Relaxed structures from a DFT study of Ba on C's site in SiC (P63mc)

They can include metastable forms and reference structures, such as a clean host or a free molecule. Learned potentials proposed many of the starting structures, and made any amorphous part.

A periodic cell (BaC47Si48, charge -2), relaxed in r2SCAN:
96
Lattice="0 0 10.0772 9.2335 5.3309 0 0 10.6619 0" pbc="T T T"
Si 3.076 5.33 0.024
Si 6.154 10.661 0.024
C 4.551 2.627 1.835
C 1.583 2.673 1.83
C 0 5.407 1.836
C 6.136 5.363 1.829
C 1.52 7.962 1.829
C 4.683 7.959 1.836
C 7.657 7.997 1.83
C 3.105 10.697 1.831
C 7.713 13.292 1.828
C 3.073 5.329 1.895
C 6.149 10.661 1.895
Ba 9.216 5.33 2.334
Si 3.062 1.769 2.485
Si 4.606 4.39 2.524
Si 1.496 4.476 2.523
Si 3.122 7.126 2.524
Si 6.173 7.095 2.485
Si 4.623 9.721 2.523
Si 7.731 9.805 2.523
Si 6.104 12.457 2.524
Si 9.231 12.458 2.484
Si 0.002 2.689 2.801
Si 2.327 9.32 2.8
Si 6.902 14.645 2.802
C 3.061 1.768 4.401
C 4.578 4.441 4.431
C 1.553 4.476 4.429
C 3.094 7.076 4.429
C 6.169 7.098 4.4
C 4.652 9.77 4.428
C 7.674 9.803 4.429
C 6.133 12.407 4.431
C 9.231 12.456 4.399
C 7.643 4.413 4.465
C 9.231 7.165 4.467
C 1.586 9.744 4.466
Si 4.609 2.661 5.03
Si 9.231 5.331 5.023
Si 4.623 7.991 5.026
Si 9.232 10.671 5.026
Si 1.556 2.703 5.061
Si 3.075 5.33 5.063
Si 6.117 5.327 5.059
Si 1.559 7.964 5.061
Si 7.676 8.031 5.061
Si 3.118 10.66 5.061
Si 6.152 10.662 5.063
Si 7.67 13.296 5.059
C 0.001 0.001 6.901
C 1.549 2.687 6.921
C 4.609 2.662 6.922
C -0.001 5.338 6.92
C 3.077 5.331 6.94
C 6.131 5.327 6.919
C 1.553 7.978 6.919
C 4.622 7.993 6.921
C 7.685 8.018 6.92
C 3.101 10.66 6.922
C 6.155 10.661 6.94
C 7.679 13.308 6.919
Si 1.568 0.905 7.502
Si 6.149 3.55 7.547
Si 0 3.562 7.548
Si 7.664 6.237 7.497
Si 0.001 8.85 7.497
Si 3.084 8.881 7.549
Si 3.085 3.565 7.564
Si 1.544 6.21 7.566
Si 4.605 6.221 7.566
Si 6.15 8.894 7.566
Si 7.69 11.539 7.565
Si 4.629 11.552 7.564
C 7.647 6.247 9.349
C -0.001 8.829 9.348
C 1.582 0.914 9.356
C 0.001 3.559 9.439
C 3.079 3.563 9.437
C 6.152 3.552 9.438
C 1.545 6.215 9.438
C 4.608 6.216 9.439
C 3.083 8.883 9.439
C 6.155 8.893 9.438
C 4.624 11.547 9.437
C 7.686 11.544 9.438
Si 9.229 5.327 9.703
Si 1.544 2.667 10.052
Si 4.596 2.654 10.067
Si 6.152 5.335 10.053
Si 1.534 7.992 10.052
Si 4.636 7.984 10.067
Si 7.689 7.995 10.053
Si 3.08 10.667 10.052
Si 9.231 10.685 10.067
Si 7.697 13.322 10.052

A periodic cell (BaC47Si48), relaxed in r2SCAN:
96
Lattice="0 0 10.0772 9.2335 5.3309 0 0 10.6619 0" pbc="T T T"
Si 4.599 2.654 0.021
Si 0.002 5.353 0.022
Si 4.637 7.985 0.021
Si 3.079 5.332 0.055
Si 6.158 10.661 0.055
C 1.578 2.663 1.849
Ba 9.208 5.316 1.779
C 1.513 7.968 1.849
C 7.661 7.985 1.849
C 4.568 2.637 1.873
C 3.076 5.33 1.925
C 0.002 5.389 1.872
C 6.147 5.36 1.853
C 4.668 7.968 1.87
C 3.098 10.695 1.85
C 6.153 10.66 1.925
C 7.716 13.301 1.853
Si 3.066 1.77 2.511
Si 4.612 4.401 2.549
Si 1.503 4.466 2.547
Si 3.11 7.13 2.548
Si 6.168 7.097 2.51
Si 4.618 9.732 2.545
Si 7.73 9.791 2.548
Si 6.116 12.455 2.55
Si 9.231 12.454 2.511
Si 0.003 2.641 2.832
Si 2.277 9.348 2.827
Si 6.944 14.668 2.841
C 3.066 1.771 4.418
C 1.553 4.472 4.447
C 3.091 7.079 4.448
C 6.167 7.1 4.417
C 4.646 9.77 4.444
C 7.676 9.801 4.448
C 9.232 12.452 4.418
C 4.582 4.44 4.45
C 7.677 4.432 4.498
C 9.232 7.129 4.491
C 1.555 9.763 4.491
C 6.137 12.407 4.451
Si 0 0.003 5.043
Si 0 5.336 5.044
Si 4.621 7.992 5.042
Si 4.613 13.324 5.046
Si 1.564 2.7 5.064
Si 3.077 5.329 5.089
Si 6.117 5.333 5.065
Si 1.555 7.959 5.066
Si 7.67 8.028 5.066
Si 3.119 10.667 5.063
Si 6.151 10.66 5.088
Si 7.676 13.292 5.066
C 1.558 2.702 6.932
C 0.002 5.336 6.94
C 6.12 5.328 6.934
C 1.559 7.967 6.935
C 4.621 7.995 6.939
C 7.68 8.03 6.934
C 3.117 10.66 6.931
C 4.615 13.325 6.939
C 7.675 13.296 6.935
C 0.005 0.003 7.034
C 3.08 5.332 6.969
C 6.157 10.661 6.969
Si 1.656 0.956 7.493
Si 7.586 6.283 7.495
Si 0.001 8.758 7.496
Si 6.146 3.547 7.569
Si 0.003 3.568 7.568
Si 3.1 3.573 7.589
Si 1.548 6.196 7.589
Si 4.596 6.228 7.589
Si 3.091 8.879 7.568
Si 6.14 8.902 7.588
Si 7.691 11.525 7.59
Si 4.644 11.558 7.588
Si 0.007 10.663 9.062
C 7.678 6.23 9.386
C 0.002 8.862 9.386
C 1.567 11.565 9.386
C 0.003 3.563 9.455
C 3.081 3.562 9.465
C 1.547 6.218 9.466
C 4.614 6.217 9.465
C 3.087 8.882 9.455
C 6.159 8.891 9.465
C 4.626 11.547 9.465
C 7.692 11.548 9.466
C 6.151 14.211 9.455
Si 1.541 2.681 10.072
Si 6.146 5.321 10.072
Si 1.553 7.992 10.074
Si 7.698 8.009 10.072
Si 3.092 10.655 10.072
Si 7.683 13.322 10.074

A periodic cell (BaC47Si48, charge +2, atomic moments summing to 0.9 μB), relaxed in r2SCAN:
96
Lattice="0 0 10.0772 9.2335 5.3309 0 0 10.6619 0" pbc="T T T"
Si 4.598 2.656 0.006
Si 3.077 5.331 0.015
Si 4.633 7.986 0.005
Si 6.154 10.662 0.015
Si 9.232 10.682 0.005
Ba 0.001 10.66 1.763
C 4.583 2.647 1.873
C 1.571 2.67 1.859
C 3.071 5.331 1.891
C 6.135 5.354 1.861
C 1.524 7.965 1.856
C 4.649 7.975 1.871
C 7.661 7.999 1.858
C 3.095 10.69 1.858
C 6.15 10.656 1.891
C 9.23 10.7 1.872
C 7.703 13.296 1.86
Si 3.072 1.774 2.521
Si 4.576 4.415 2.525
Si 1.525 4.482 2.53
Si 3.11 7.094 2.527
Si 6.158 7.105 2.521
Si 4.641 9.743 2.529
Si 7.697 9.81 2.527
Si 6.11 12.418 2.525
Si 9.232 12.443 2.521
Si 0 2.607 2.819
Si 6.98 4.029 2.819
Si 2.255 9.359 2.817
C 3.073 1.775 4.417
C 4.599 4.443 4.423
C 1.549 4.458 4.426
C 0 7.113 4.416
C 3.086 7.089 4.423
C 6.16 7.106 4.416
C 4.634 9.775 4.426
C 7.682 9.79 4.423
C 6.147 12.423 4.423
C -0.001 1.797 4.479
C 7.673 4.43 4.481
C 1.555 9.764 4.479
Si 4.617 2.666 5.041
Si 0 5.331 5.04
Si 9.232 5.331 5.031
Si 4.616 7.997 5.04
Si 1.573 2.696 5.066
Si 3.079 5.33 5.066
Si 6.112 5.348 5.068
Si 1.549 7.952 5.064
Si 7.661 8.028 5.065
Si 3.12 10.677 5.066
Si 6.154 10.663 5.066
Si 7.686 13.282 5.067
C 1.553 2.698 6.929
C 4.616 2.666 6.929
C 3.077 5.33 6.945
C 6.119 5.327 6.929
C 1.559 7.967 6.928
C 4.617 7.995 6.929
C 7.679 8.029 6.928
C 3.112 10.659 6.928
C 6.153 10.662 6.945
C 9.232 10.663 6.929
C 7.673 13.298 6.929
C 9.231 5.33 7.019
Si 1.655 0.956 7.493
Si 7.577 6.287 7.493
Si 0 8.749 7.494
Si 6.143 3.546 7.564
Si 0 3.569 7.562
Si 3.098 3.571 7.574
Si 1.544 6.193 7.573
Si 4.591 6.228 7.575
Si 3.09 8.878 7.562
Si 6.135 8.903 7.573
Si 7.689 11.524 7.574
Si 4.641 11.56 7.574
Si -0.001 0 9.042
C 1.558 0.9 9.393
C 7.676 6.231 9.395
C 0.001 8.863 9.394
C 6.148 3.55 9.451
C 0.002 3.563 9.451
C 3.078 3.559 9.455
C 1.543 6.218 9.454
C 4.614 6.217 9.455
C 3.086 8.882 9.45
C 6.157 8.889 9.454
C 4.62 11.549 9.455
C 7.691 11.549 9.455
Si 1.537 2.684 10.061
Si 6.139 5.318 10.062
Si 1.557 7.988 10.06
Si 7.696 8.017 10.061
Si 3.092 10.652 10.061
Si 7.675 13.319 10.061

A periodic cell (BaC47Si48, charge +4), relaxed in r2SCAN:
96
Lattice="0 0 10.0772 9.2335 5.3309 0 0 10.6619 0" pbc="T T T"
Si 4.601 2.657 0
Si 4.631 7.988 0
Ba 0.031 0.018 1.717
C 1.561 2.669 1.875
C 4.592 2.652 1.883
C 3.074 5.329 1.876
C 6.134 5.346 1.875
C 1.532 7.964 1.872
C 4.637 7.98 1.883
C 7.664 8.008 1.872
C 3.092 10.681 1.874
C 6.151 10.661 1.876
C 9.229 10.688 1.881
C 7.695 13.302 1.875
Si 3.078 1.777 2.545
Si 4.556 4.419 2.523
Si 1.542 4.498 2.527
Si 3.117 7.066 2.523
Si 6.152 7.11 2.543
Si 4.666 9.75 2.527
Si 7.677 9.83 2.522
Si 6.104 12.399 2.523
Si 9.232 12.434 2.543
Si 7.027 4.058 2.802
Si 9.228 7.903 2.811
Si 2.225 9.372 2.809
C 3.078 1.777 4.427
C 1.541 4.449 4.418
C 4.609 4.442 4.413
C -0.001 7.108 4.425
C 3.083 7.098 4.413
C 6.156 7.108 4.425
C 4.624 9.772 4.418
C 7.689 9.783 4.413
C 6.151 12.433 4.413
C 0.002 1.802 4.466
C 7.668 4.428 4.468
C 1.561 9.761 4.465
Si 0 -0.001 5.031
Si 1.583 2.694 5.077
Si 4.619 2.668 5.052
Si -0.001 5.33 5.051
Si 3.077 5.33 5.061
Si 6.108 5.355 5.076
Si 1.543 7.945 5.074
Si 4.615 7.996 5.051
Si 7.653 8.026 5.074
Si 3.123 10.685 5.076
Si 6.155 10.662 5.06
Si 7.691 13.274 5.075
C 1.552 2.697 6.932
C 4.617 2.667 6.933
C 3.075 5.329 6.937
C 6.118 5.327 6.931
C 1.56 7.967 6.93
C 4.614 7.996 6.932
C 7.68 8.03 6.93
C 3.111 10.657 6.931
C 6.151 10.662 6.936
C 9.23 10.66 6.932
C 7.671 13.297 6.931
C 9.229 5.328 7.013
Si 1.658 0.957 7.495
Si 7.573 6.29 7.495
Si -0.001 8.743 7.495
Si 6.143 3.547 7.564
Si 0 3.568 7.564
Si 3.098 3.57 7.572
Si 1.542 6.191 7.57
Si 4.59 6.229 7.571
Si 3.089 8.878 7.564
Si 6.134 8.903 7.57
Si 7.688 11.523 7.571
Si 4.64 11.56 7.572
Si 9.23 5.33 9.028
C 1.556 0.898 9.405
C 7.677 6.232 9.407
C 0 8.864 9.406
C 6.146 3.55 9.453
C 0 3.565 9.454
C 3.078 3.556 9.457
C 1.541 6.219 9.456
C 4.615 6.218 9.457
C 3.087 8.88 9.453
C 6.156 8.889 9.456
C 4.617 11.551 9.457
C 7.691 11.551 9.456
Si 1.533 2.689 10.054
Si 3.077 5.33 10.068
Si 6.136 5.314 10.055
Si 1.561 7.987 10.054
Si 7.697 8.023 10.054
Si 3.095 10.645 10.054
Si 6.153 10.663 10.068
Si 9.231 10.679 10.076
Si 7.669 13.319 10.054

A periodic cell (BaC47Si48, charge +4, atomic moments summing to 0.9 μB), relaxed in r2SCAN:
96
Lattice="0 0 10.0772 9.2335 5.3309 0 0 10.6619 0" pbc="T T T"
Si 4.602 2.658 0
Si 0.001 5.345 -0.001
Ba 9.182 5.3 1.695
C 4.585 2.648 1.876
C 1.555 2.666 1.875
C 3.08 5.319 1.875
C 0 5.352 1.885
C 6.14 5.354 1.867
C 1.543 7.966 1.875
C 4.635 7.987 1.884
C 7.67 8.017 1.875
C 3.085 10.678 1.875
C 6.144 10.67 1.876
C 7.707 13.302 1.867
Si 3.078 1.778 2.547
Si 4.577 4.414 2.526
Si 1.551 4.504 2.525
Si 3.122 7.057 2.521
Si 6.152 7.106 2.544
Si 4.673 9.755 2.525
Si 7.671 9.838 2.521
Si 6.11 12.419 2.527
Si 9.23 12.438 2.545
Si -0.001 2.521 2.802
Si 7 4.041 2.832
Si 2.186 9.4 2.804
C 3.078 1.777 4.428
C 4.602 4.444 4.421
C 1.538 4.452 4.415
C 3.082 7.1 4.412
C 6.156 7.106 4.427
C 4.625 9.769 4.416
C 7.689 9.782 4.412
C 6.149 12.426 4.421
C 9.232 12.44 4.428
C 0.003 1.803 4.473
C 7.679 4.433 4.492
C 1.562 9.765 4.474
Si -0.001 0 5.037
Si 1.584 2.697 5.074
Si 4.621 2.668 5.051
Si 3.078 5.33 5.06
Si 6.11 5.348 5.08
Si 1.544 7.943 5.073
Si 4.616 7.995 5.051
Si 7.65 8.028 5.073
Si 3.127 10.686 5.075
Si 6.154 10.663 5.06
Si 9.232 10.662 5.051
Si 7.687 13.279 5.08
C 1.552 2.701 6.928
C 4.617 2.666 6.932
C -0.001 5.331 6.931
C 3.076 5.331 6.938
C 6.117 5.325 6.935
C 1.562 7.968 6.928
C 4.616 7.997 6.931
C 7.681 8.032 6.928
C 3.115 10.657 6.928
C 6.155 10.661 6.938
C 7.671 13.297 6.935
C 0.001 0.001 7.016
Si 1.666 0.962 7.491
Si 7.569 6.293 7.492
Si 0.001 8.74 7.493
Si 6.143 3.546 7.567
Si 0.001 3.57 7.561
Si 3.1 3.572 7.57
Si 1.544 6.193 7.571
Si 4.591 6.23 7.572
Si 3.092 8.878 7.561
Si 6.135 8.903 7.571
Si 7.691 11.523 7.572
Si 4.643 11.561 7.57
Si 0.004 0.003 9.012
C 1.561 0.902 9.398
C 7.679 6.233 9.4
C 0.004 8.866 9.4
C 6.147 3.55 9.454
C 0.002 3.565 9.451
C 3.077 3.556 9.456
C 1.542 6.22 9.458
C 4.616 6.221 9.458
C 3.088 8.882 9.451
C 6.158 8.888 9.458
C 4.617 11.549 9.456
C 7.695 11.549 9.458
Si 1.532 2.688 10.051
Si 3.079 5.329 10.071
Si 6.138 5.314 10.056
Si 1.565 7.99 10.051
Si 4.629 7.991 10.076
Si 7.701 8.024 10.051
Si 3.093 10.647 10.051
Si 6.153 10.665 10.072
Si 7.671 13.32 10.055

A periodic cell (BaC47Si48, charge -1, atomic moments summing to 0.2 μB), relaxed in r2SCAN:
96
Lattice="0 0 10.0772 9.2335 5.3309 0 0 10.6619 0" pbc="T T T"
Si 4.598 2.654 0.016
Si 3.08 5.331 0.05
Si 0.002 5.356 0.017
Si 4.64 7.985 0.017
Si 6.157 10.663 0.05
C 1.577 2.658 1.85
Ba 9.211 5.321 1.761
C 6.152 5.366 1.849
C 1.512 7.971 1.848
C 7.661 7.983 1.849
C 7.723 13.303 1.848
C 4.564 2.635 1.864
C 3.076 5.328 1.92
C 0.002 5.388 1.867
C 4.668 7.968 1.866
C 3.091 10.697 1.851
C 6.152 10.662 1.919
Si 3.067 1.77 2.511
Si 4.617 4.396 2.549
Si 1.5 4.462 2.55
Si -0.001 7.119 2.51
Si 3.111 7.13 2.549
Si 6.166 7.1 2.51
Si 4.614 9.73 2.549
Si 7.73 9.791 2.549
Si 6.115 12.462 2.549
Si 0.003 2.632 2.836
Si 2.277 9.348 2.835
Si 6.945 14.669 2.836
C 3.066 1.77 4.42
C 4.588 4.442 4.45
C 1.552 4.468 4.449
C -0.001 7.118 4.418
C 3.09 7.08 4.448
C 6.165 7.102 4.418
C 4.644 9.772 4.449
C 7.677 9.797 4.449
C 7.681 4.434 4.49
C 9.229 7.122 4.498
C 1.549 9.761 4.498
C 6.14 12.412 4.45
Si 0 5.334 5.05
Si 4.619 7.994 5.049
Si 1.56 2.698 5.072
Si 4.614 2.664 5.051
Si 3.077 5.33 5.083
Si 6.121 5.336 5.072
Si 9.23 5.329 5.062
Si 1.554 7.959 5.075
Si 7.671 8.027 5.075
Si 3.117 10.664 5.073
Si 6.154 10.662 5.083
Si 7.681 13.293 5.071
C 1.553 2.701 6.938
C 4.613 2.663 6.941
C 6.118 5.328 6.936
C 1.563 7.958 6.938
C 4.618 7.993 6.942
C 7.674 8.036 6.937
C 3.116 10.656 6.938
C 9.232 10.664 6.942
C 7.674 13.295 6.937
C 3.079 5.328 6.962
C 6.153 10.664 6.962
C 0.003 0.002 7.052
Si 1.658 0.956 7.501
Si 7.581 6.292 7.494
Si 0.007 8.749 7.497
Si 6.147 3.548 7.564
Si -0.001 3.567 7.566
Si 3.099 3.572 7.584
Si 1.548 6.192 7.584
Si 4.595 6.225 7.584
Si 3.089 8.877 7.566
Si 6.137 8.906 7.584
Si 7.689 11.526 7.584
Si 4.643 11.559 7.584
Si 0.008 10.665 9.068
C 1.572 0.907 9.392
C 7.675 6.237 9.386
C 0.006 8.858 9.387
C 0.005 3.565 9.456
C 3.082 3.562 9.461
C 6.153 3.552 9.454
C 1.549 6.217 9.462
C 4.616 6.218 9.462
C 3.09 8.883 9.456
C 6.159 8.894 9.461
C 4.626 11.55 9.461
C 7.693 11.549 9.461
Si 1.543 2.684 10.071
Si 6.146 5.325 10.069
Si 1.557 7.989 10.069
Si 7.697 8.015 10.069
Si 3.095 10.655 10.071
Si 7.684 13.321 10.069

A periodic cell (BaC47Si48, charge +1, atomic moments summing to 0.5 μB), relaxed in r2SCAN:
96
Lattice="0 0 10.0772 9.2335 5.3309 0 0 10.6619 0" pbc="T T T"
Si 4.593 2.654 0.016
Si 3.085 5.335 0.035
Si 4.64 7.984 0.015
Si 6.147 10.665 0.034
Si 9.232 10.685 0.02
Ba 9.218 15.944 1.774
C 4.554 2.637 1.862
C 1.563 2.682 1.871
C 3.109 5.343 1.905
C 6.179 5.372 1.85
C 1.515 7.957 1.852
C 4.674 7.969 1.864
C 7.673 8.012 1.873
C 3.062 10.706 1.851
C 6.114 10.669 1.902
C 9.232 10.681 1.89
C 7.729 13.294 1.85
Si 3.068 1.773 2.518
Si 4.636 4.39 2.548
Si 1.566 4.509 2.527
Si 0.001 7.106 2.517
Si 3.116 7.136 2.543
Si 6.164 7.103 2.518
Si 4.593 9.728 2.546
Si 7.657 9.835 2.525
Si 6.104 12.472 2.547
Si 0.005 2.579 2.816
Si 2.275 9.344 2.83
Si 6.959 14.668 2.837
C 4.594 4.438 4.45
C 1.544 4.45 4.429
C 0.003 7.11 4.421
C 3.085 7.078 4.444
C 6.158 7.1 4.422
C 4.642 9.771 4.446
C 7.69 9.78 4.427
C 3.077 12.432 4.423
C 6.148 12.41 4.449
C 0.001 1.796 4.486
C 1.554 9.765 4.495
C 7.684 15.096 4.499
Si 0.002 5.33 5.046
Si 4.612 7.995 5.047
Si 1.58 2.691 5.073
Si 3.079 5.323 5.068
Si 6.117 5.338 5.077
Si 1.555 7.955 5.071
Si 7.656 8.02 5.072
Si 0.001 10.66 5.057
Si 3.12 10.667 5.073
Si 6.157 10.656 5.067
Si 4.623 13.324 5.056
Si 7.685 13.284 5.075
C 1.556 2.7 6.935
C 0.001 5.328 6.937
C 3.074 5.329 6.95
C 6.12 5.33 6.942
C 1.559 7.965 6.939
C 4.616 7.997 6.939
C 7.679 8.03 6.934
C 3.116 10.661 6.939
C 6.16 10.659 6.949
C 4.619 13.328 6.945
C 7.678 13.295 6.942
C 0.003 0.004 7.053
Si 1.663 0.96 7.507
Si 7.577 6.29 7.509
Si 0.003 8.75 7.51
Si 0.001 3.568 7.573
Si 3.102 3.576 7.585
Si 1.547 6.19 7.586
Si 4.587 6.228 7.582
Si 3.089 8.879 7.576
Si 6.135 8.906 7.583
Si 7.69 11.52 7.586
Si 4.649 11.558 7.582
Si 6.148 14.21 7.578
Si 0.004 0.009 9.069
C 1.562 0.913 9.4
C 7.678 6.241 9.402
C 0.002 8.87 9.399
C 0.001 3.568 9.461
C 3.076 3.561 9.461
C 6.15 3.551 9.464
C 1.541 6.219 9.464
C 4.619 6.218 9.457
C 3.087 8.883 9.463
C 6.161 8.889 9.46
C 7.693 11.549 9.465
C 4.617 11.55 9.456
Si 1.537 2.695 10.072
Si 6.142 5.324 10.074
Si 1.558 7.987 10.074
Si 7.697 8.025 10.073
Si 3.092 10.656 10.073
Si 7.679 13.317 10.074

A periodic cell (BaC47Si48, charge +3, atomic moments summing to 0.5 μB), relaxed in r2SCAN:
96
Lattice="0 0 10.0772 9.2335 5.3309 0 0 10.6619 0" pbc="T T T"
Si 4.6 2.656 0.003
Si 0 5.348 0.001
Si 3.075 5.33 0.003
Si 4.63 7.988 0
Si 6.154 10.662 0.003
Ba 9.227 5.328 1.744
C 4.586 2.647 1.878
C 1.565 2.668 1.864
C 3.072 5.331 1.881
C 6.13 5.351 1.866
C 1.532 7.965 1.865
C 4.645 7.978 1.876
C 7.665 8.007 1.866
C 3.094 10.683 1.865
C 6.151 10.66 1.882
C 9.232 10.695 1.876
C 7.702 13.301 1.865
Si 3.071 1.774 2.534
Si 4.567 4.418 2.524
Si 1.536 4.494 2.526
Si 3.115 7.076 2.523
Si 6.157 7.105 2.534
Si 4.66 9.75 2.525
Si 7.687 9.819 2.524
Si 6.106 12.409 2.525
Si 9.231 12.442 2.534
Si 0.002 2.581 2.82
Si 6.998 4.04 2.82
Si 2.234 9.372 2.815
C 3.075 1.776 4.423
C 4.602 4.443 4.419
C 1.546 4.455 4.42
C 3.085 7.093 4.418
C 6.158 7.107 4.423
C 4.631 9.775 4.419
C 7.686 9.785 4.419
C 6.147 12.426 4.421
C 9.232 12.441 4.423
C 0 1.796 4.481
C 7.674 4.43 4.484
C 1.554 9.764 4.476
Si 4.617 2.666 5.046
Si 0.001 5.329 5.045
Si 9.23 5.33 5.036
Si 4.616 7.998 5.043
Si 1.576 2.696 5.07
Si 3.078 5.33 5.063
Si 6.11 5.35 5.073
Si 1.547 7.948 5.068
Si 7.656 8.028 5.072
Si 3.123 10.679 5.067
Si 6.156 10.663 5.063
Si 7.687 13.279 5.073
C 1.553 2.698 6.929
C 4.616 2.666 6.93
C -0.001 5.33 6.93
C 3.077 5.329 6.942
C 6.118 5.326 6.932
C 1.56 7.968 6.928
C 4.615 7.997 6.928
C 7.68 8.03 6.931
C 3.113 10.659 6.926
C 6.154 10.663 6.942
C 7.672 13.298 6.932
C 9.232 5.331 7.02
Si 1.659 0.958 7.493
Si 7.573 6.289 7.494
Si 0 8.747 7.493
Si 6.142 3.546 7.564
Si 0.001 3.568 7.562
Si 3.098 3.57 7.572
Si 1.543 6.193 7.57
Si 4.591 6.23 7.572
Si 3.09 8.879 7.559
Si 6.134 8.902 7.571
Si 7.691 11.524 7.573
Si 4.641 11.56 7.571
Si 0.001 0.001 9.036
C 1.559 0.9 9.397
C 7.676 6.23 9.4
C 0 8.864 9.398
C 3.086 8.881 9.448
C 6.147 3.549 9.452
C 0.001 3.564 9.451
C 3.078 3.557 9.455
C 1.542 6.221 9.454
C 4.614 6.218 9.455
C 6.158 8.887 9.455
C 4.619 11.549 9.454
C 7.693 11.55 9.457
Si 1.534 2.687 10.056
Si 6.136 5.315 10.059
Si 1.56 7.99 10.056
Si 7.699 8.019 10.059
Si 3.094 10.647 10.055
Si 7.672 13.321 10.058

A periodic cell (BaC47Si48, charge +3, atomic moments summing to 1.3 μB), relaxed in r2SCAN:
96
Lattice="0 0 10.0772 9.2335 5.3309 0 0 10.6619 0" pbc="T T T"
Si 4.601 2.657 0.001
Si -0.001 5.348 0.001
Si 3.076 5.332 0.004
Si 4.63 7.988 0.001
Si 6.154 10.66 0.003
Ba 9.22 5.327 1.717
C 4.588 2.649 1.877
C 1.569 2.676 1.863
C 3.075 5.333 1.881
C 6.134 5.349 1.866
C 1.528 7.969 1.864
C 4.643 7.98 1.875
C 7.666 8.001 1.865
C 3.101 10.684 1.863
C 6.153 10.658 1.88
C 9.232 10.694 1.876
C 7.699 13.298 1.865
Si 3.073 1.775 2.535
Si 4.566 4.419 2.524
Si 1.541 4.494 2.523
Si 3.114 7.082 2.524
Si 6.155 7.105 2.535
Si 4.659 9.751 2.523
Si 7.688 9.82 2.524
Si 6.109 12.406 2.524
Si 9.231 12.441 2.535
Si 0.002 2.568 2.818
Si 2.221 9.381 2.818
Si 6.996 14.7 2.826
C 3.073 1.774 4.423
C 4.6 4.441 4.421
C 1.545 4.455 4.419
C 3.082 7.095 4.42
C 6.157 7.105 4.424
C 4.631 9.773 4.419
C 7.686 9.784 4.419
C 6.146 12.425 4.42
C 9.231 12.442 4.424
C 7.676 4.433 4.487
C 9.231 7.125 4.485
C 1.551 9.764 4.486
Si 4.617 2.665 5.046
Si 0 5.329 5.044
Si 9.231 5.331 5.045
Si 4.614 7.997 5.044
Si 1.575 2.696 5.07
Si 3.076 5.331 5.061
Si 6.109 5.348 5.073
Si 1.546 7.949 5.071
Si 7.656 8.026 5.072
Si 3.122 10.677 5.07
Si 6.155 10.661 5.061
Si 7.685 13.279 5.073
C 1.554 2.7 6.929
C 4.616 2.666 6.93
C -0.001 5.331 6.93
C 3.077 5.331 6.941
C 6.118 5.326 6.931
C 1.56 7.967 6.93
C 4.616 7.996 6.929
C 7.68 8.03 6.93
C 3.115 10.658 6.928
C 6.155 10.661 6.941
C 7.671 13.298 6.931
C 0 0.001 7.027
Si 1.664 0.961 7.494
Si 7.572 6.29 7.494
Si -0.001 8.743 7.494
Si 6.142 3.546 7.563
Si 0.001 3.569 7.562
Si 3.099 3.572 7.572
Si 1.543 6.194 7.571
Si 4.591 6.229 7.572
Si 3.091 8.878 7.56
Si 6.135 8.902 7.571
Si 7.69 11.524 7.572
Si 4.643 11.56 7.571
Si 0.003 0.002 9.034
C 1.563 0.903 9.397
C 0.001 3.565 9.45
C 7.676 6.23 9.397
C -0.001 8.863 9.397
C 3.087 8.881 9.449
C 6.147 3.549 9.451
C 3.078 3.558 9.455
C 1.541 6.222 9.455
C 4.616 6.218 9.456
C 6.158 8.886 9.455
C 4.619 11.549 9.454
C 7.692 11.55 9.456
Si 1.534 2.689 10.056
Si 6.139 5.314 10.057
Si 1.56 7.993 10.057
Si 7.702 8.018 10.057
Si 3.094 10.646 10.056
Si 7.671 13.321 10.057

A periodic cell (BaC47Si48, charge +6), relaxed in r2SCAN:
96
Lattice="0 0 10.0772 9.2335 5.3309 0 0 10.6619 0" pbc="T T T"
Ba 9.22 5.326 1.606
C 1.545 2.674 1.887
C 4.598 2.656 1.89
C 3.076 5.332 1.86
C 6.143 5.33 1.888
C 1.539 7.988 1.888
C 4.634 7.986 1.89
C 7.688 8.002 1.888
C 3.087 10.664 1.887
C 6.155 10.661 1.86
C 9.232 10.683 1.889
C 7.687 13.317 1.888
Si 4.536 4.422 2.523
Si 1.558 4.52 2.524
Si 3.13 7.052 2.524
Si 4.693 9.753 2.523
Si 7.671 9.848 2.523
Si 6.097 12.38 2.523
Si 3.079 1.779 2.568
Si 6.149 7.108 2.568
Si 9.229 12.434 2.568
Si 0.001 2.454 2.8
Si 7.098 4.098 2.804
Si 2.124 9.437 2.8
C 3.078 1.778 4.438
C 1.535 4.448 4.409
C 4.613 4.436 4.408
C 3.081 7.108 4.409
C 6.152 7.108 4.439
C 4.618 9.768 4.408
C 7.697 9.778 4.408
C 6.148 12.44 4.408
C 9.23 12.436 4.439
C 7.673 4.431 4.478
C 9.232 7.131 4.477
C 1.557 9.762 4.477
Si 0 0 5.049
Si 1.59 2.699 5.085
Si 4.618 2.666 5.064
Si -0.001 5.329 5.064
Si 3.077 5.331 5.056
Si 6.1 5.358 5.086
Si 1.54 7.935 5.085
Si 4.614 7.997 5.064
Si 7.643 8.029 5.085
Si 3.132 10.69 5.084
Si 6.155 10.661 5.055
Si 7.69 13.266 5.086
C 1.55 2.702 6.933
C 4.617 2.666 6.936
C 3.077 5.33 6.932
C 6.117 5.322 6.933
C 1.564 7.968 6.933
C 4.614 7.997 6.936
C 7.682 8.033 6.932
C 3.115 10.653 6.932
C 6.155 10.662 6.931
C 9.232 10.66 6.936
C 7.667 13.299 6.933
C 0 0 7.013
Si 1.677 0.968 7.494
Si 7.559 6.297 7.493
Si 0 8.728 7.493
Si 6.14 3.545 7.564
Si 0 3.571 7.565
Si 3.1 3.571 7.569
Si 1.542 6.192 7.569
Si 4.591 6.23 7.57
Si 3.093 8.877 7.565
Si 6.133 8.902 7.569
Si 7.69 11.523 7.569
Si 4.643 11.56 7.569
Si 0.001 0.001 8.981
C 1.558 0.899 9.409
C 7.677 6.23 9.407
C 0 8.866 9.407
C 6.142 3.546 9.453
C 0 3.57 9.453
C 3.075 3.555 9.46
C 1.54 6.223 9.46
C 4.62 6.217 9.46
C 3.091 8.878 9.454
C 6.159 8.884 9.46
C 4.616 11.548 9.46
C 7.694 11.554 9.459
Si 1.526 2.696 10.043
Si 6.135 5.304 10.043
Si 1.57 7.992 10.042
Si 7.706 8.026 10.043
Si 3.098 10.637 10.043
Si 7.661 13.323 10.043
Si 4.601 2.657 10.069
Si 3.077 5.332 10.052
Si 4.631 7.988 10.071
Si 6.155 10.661 10.051
Si 9.232 10.679 10.07
